Relaxed structures: Ni(001) on ZnAl2O4(001) (spinel structure)

The metal film is strained to fit the substrate, and the learned potential PET-MAD placed it. DFT then relaxed the substrate's upper half and the film's two nearest planes, with the rest of the film rigid.

The substrate's slab alone (16 Al, 32 O and 8 Zn atoms), relaxed in r2SCAN+rVV10:
56
Lattice="5.7007 5.7007 0 -5.7007 5.7007 0 0 0 24.4576" pbc="T T F"
O 0.001 2.979 5.5
O -0.003 11.272 5.501
O 0.003 5.433 5.569
O -0.006 8.817 5.57
Zn -1.383 1.423 5.756
Zn 1.392 1.43 5.75
O -2.764 3.028 5.759
O 2.761 3.028 5.777
Al -1.383 4.301 5.815
Al 1.389 4.306 5.831
O -2.939 5.522 5.758
O 2.937 5.52 5.778
Al -1.391 9.946 5.832
Al 1.381 9.949 5.815
Zn 0 7.126 6.504
O -4.108 4.261 7.643
O -1.594 4.288 7.643
O 1.598 4.288 7.665
O 4.101 4.26 7.666
Al -2.83 5.699 7.75
Al 2.831 5.701 7.784
O -4.069 7.121 7.783
O -1.552 7.122 7.805
O 1.55 7.128 7.806
O 4.068 7.128 7.785
Al -2.833 8.549 7.783
Al 2.829 8.551 7.751
Zn 0 4.276 8.729
Zn 0 9.976 8.729
Al -1.426 1.445 9.673
O -2.847 5.826 9.652
O 2.849 5.907 9.673
Al -4.274 7.106 9.673
Al -1.424 7.105 9.706
Al 1.424 7.147 9.706
O -2.848 8.344 9.673
O 2.847 8.425 9.652
O 0.013 0.173 9.793
O -0.013 2.676 9.792
O -0.013 5.868 9.816
O 0.013 8.382 9.815
Zn -2.85 4.275 10.951
Al -0.029 2.886 11.626
Al -0.023 5.657 11.644
Al 0.026 8.595 11.643
Al 0.031 11.367 11.627
O -1.246 1.341 11.679
O 1.247 1.512 11.68
Zn 2.848 2.89 11.702
Zn 2.857 5.665 11.703
O 1.248 7.037 11.697
O -1.247 7.217 11.698
O -1.157 4.273 11.886
O 1.159 9.98 11.886
O 1.298 4.273 11.957
O -1.297 9.983 11.956

The strained film alone (40 Ni atoms), relaxed in r2SCAN+rVV10:
40
Lattice="5.7007 5.7007 0 -5.7007 5.7007 0 0 0 24.4576" pbc="T T F"
Ni 1.165 1.442 14.197
Ni -1.115 2.582 14.197
Ni -3.396 3.722 14.197
Ni 2.305 3.722 14.197
Ni 0.025 4.862 14.197
Ni -2.256 6.002 14.197
Ni 3.445 6.002 14.197
Ni 1.165 7.143 14.197
Ni -1.115 8.283 14.197
Ni 0.025 10.563 14.197
Ni -0.545 0.872 15.773
Ni 0.595 3.152 15.773
Ni -1.686 4.292 15.773
Ni 4.015 4.292 15.773
Ni -3.966 5.432 15.773
Ni 1.735 5.432 15.773
Ni -0.545 6.572 15.773
Ni -2.826 7.712 15.773
Ni 2.875 7.712 15.773
Ni 0.595 8.852 15.773
Ni 1.163 1.44 17.46
Ni -1.117 2.58 17.46
Ni -3.397 3.72 17.46
Ni 2.303 3.72 17.46
Ni 0.023 4.86 17.46
Ni -2.257 6.001 17.46
Ni 3.443 6 17.46
Ni 1.163 7.141 17.46
Ni -1.117 8.281 17.46
Ni 0.023 10.561 17.46
Ni -0.547 0.87 19.193
Ni 0.593 3.15 19.193
Ni -1.687 4.29 19.193
Ni 4.013 4.29 19.193
Ni -3.968 5.431 19.193
Ni 1.733 5.431 19.193
Ni -0.547 6.571 19.193
Ni -2.827 7.711 19.193
Ni 2.873 7.711 19.193
Ni 0.593 8.851 19.193
